Relaxed structures: Pnma Ni2Si(001) on Pnma Sr2Ge(100)

5 cells of Ni2Si(001) on 2 of Sr2Ge(100), with [100] along [010]; the film is strained by +4.6% and +3.5% in the plane and −2.8% along its normal. The learned potential PET-MAD placed the film on the substrate, for up to three pairs of terminations. DFT then relaxed up to 6 Å on each side of the interface, with the rest of the substrate held and the rest of the film rigid, and the same atoms of each slab alone.

The strained slab of Pnma Ni2Si(001) alone (80 Ni and 40 Si atoms), relaxed in r2SCAN+rVV10:
120
Lattice="5.1402 0 0 0 19.1389 0 0 0 25.6" pbc="T T F"
Si 1.33 3.064 6.565
Si 1.33 6.89 6.564
Si 1.33 10.719 6.565
Si 1.33 14.547 6.564
Si 1.33 18.374 6.564
Ni 4.151 3.064 6.866
Ni 4.151 6.891 6.866
Ni 4.151 10.719 6.866
Ni 4.151 14.547 6.866
Ni 4.151 18.374 6.866
Ni 0.654 1.149 7.58
Ni 0.652 4.977 7.581
Ni 0.654 8.805 7.58
Ni 0.653 12.633 7.581
Ni 0.653 16.46 7.581
Si 3.502 1.149 7.878
Si 3.5 4.977 7.877
Si 3.502 8.805 7.878
Si 3.501 12.633 7.878
Si 3.5 16.461 7.877
Ni 2.308 3.063 8.581
Ni 2.308 6.892 8.581
Ni 2.308 10.719 8.58
Ni 2.308 14.547 8.581
Ni 2.308 18.375 8.58
Ni 4.913 3.063 9.244
Ni 4.913 6.892 9.244
Ni 4.913 10.719 9.244
Ni 4.913 14.546 9.244
Ni 4.913 18.375 9.244
Si 1.081 1.15 9.806
Si 1.081 4.977 9.806
Si 1.081 8.805 9.806
Si 1.081 12.633 9.806
Si 1.081 16.461 9.806
Ni 3.377 1.15 10.134
Ni 3.377 4.978 10.133
Ni 3.377 8.805 10.134
Ni 3.377 12.633 10.134
Ni 3.377 16.461 10.133
Ni 1.638 3.064 10.998
Ni 1.638 6.891 10.998
Ni 1.638 10.719 10.998
Ni 1.638 14.547 10.998
Ni 1.638 18.375 10.998
Si 3.908 3.064 11.318
Si 3.908 6.892 11.318
Si 3.908 10.72 11.318
Si 3.908 14.548 11.318
Si 3.908 18.375 11.318
Ni 0.092 1.152 11.929
Ni 0.092 4.98 11.929
Ni 0.092 8.808 11.929
Ni 0.092 12.635 11.929
Ni 0.092 16.463 11.929
Ni 2.664 1.15 12.58
Ni 2.664 4.978 12.58
Ni 2.664 8.806 12.58
Ni 2.664 12.634 12.58
Ni 2.664 16.461 12.58
Si 1.352 3.058 13.198
Si 1.352 6.885 13.198
Si 1.352 10.713 13.198
Si 1.352 14.541 13.198
Si 1.352 18.369 13.198
Ni 4.198 3.078 13.542
Ni 4.198 6.906 13.542
Ni 4.198 10.734 13.542
Ni 4.198 14.561 13.542
Ni 4.198 18.389 13.542
Ni 0.78 1.148 14.363
Ni 0.78 4.976 14.363
Ni 0.78 8.804 14.363
Ni 0.78 12.631 14.363
Ni 0.78 16.459 14.363
Si 3.635 1.161 14.672
Si 3.635 4.988 14.672
Si 3.635 8.816 14.672
Si 3.635 12.644 14.672
Si 3.635 16.472 14.672
Ni 2.284 3.067 15.325
Ni 2.284 6.895 15.325
Ni 2.284 10.723 15.325
Ni 2.284 14.551 15.325
Ni 2.284 18.378 15.325
Ni 4.859 3.07 15.999
Ni 4.859 6.898 15.999
Ni 4.859 10.726 15.999
Ni 4.859 14.554 15.999
Ni 4.859 18.381 15.999
Si 1.076 1.157 16.582
Si 1.076 4.984 16.582
Si 1.076 8.812 16.582
Si 1.076 12.64 16.582
Si 1.076 16.468 16.582
Ni 3.326 1.156 16.831
Ni 3.326 4.984 16.831
Ni 3.326 8.812 16.831
Ni 3.326 12.64 16.831
Ni 3.326 16.467 16.831
Ni 1.563 3.07 17.811
Ni 1.563 6.898 17.811
Ni 1.563 10.725 17.811
Ni 1.563 14.553 17.811
Ni 1.563 18.381 17.811
Si 3.855 3.07 18.281
Si 3.855 6.898 18.281
Si 3.855 10.726 18.281
Si 3.855 14.553 18.281
Si 3.855 18.381 18.281
Ni 0.019 1.155 18.526
Ni 0.019 4.983 18.526
Ni 0.019 8.811 18.526
Ni 0.019 12.639 18.526
Ni 0.019 16.466 18.526
Ni 2.582 1.156 19.017
Ni 2.582 4.984 19.017
Ni 2.582 8.811 19.017
Ni 2.582 12.639 19.017
Ni 2.582 16.467 19.017
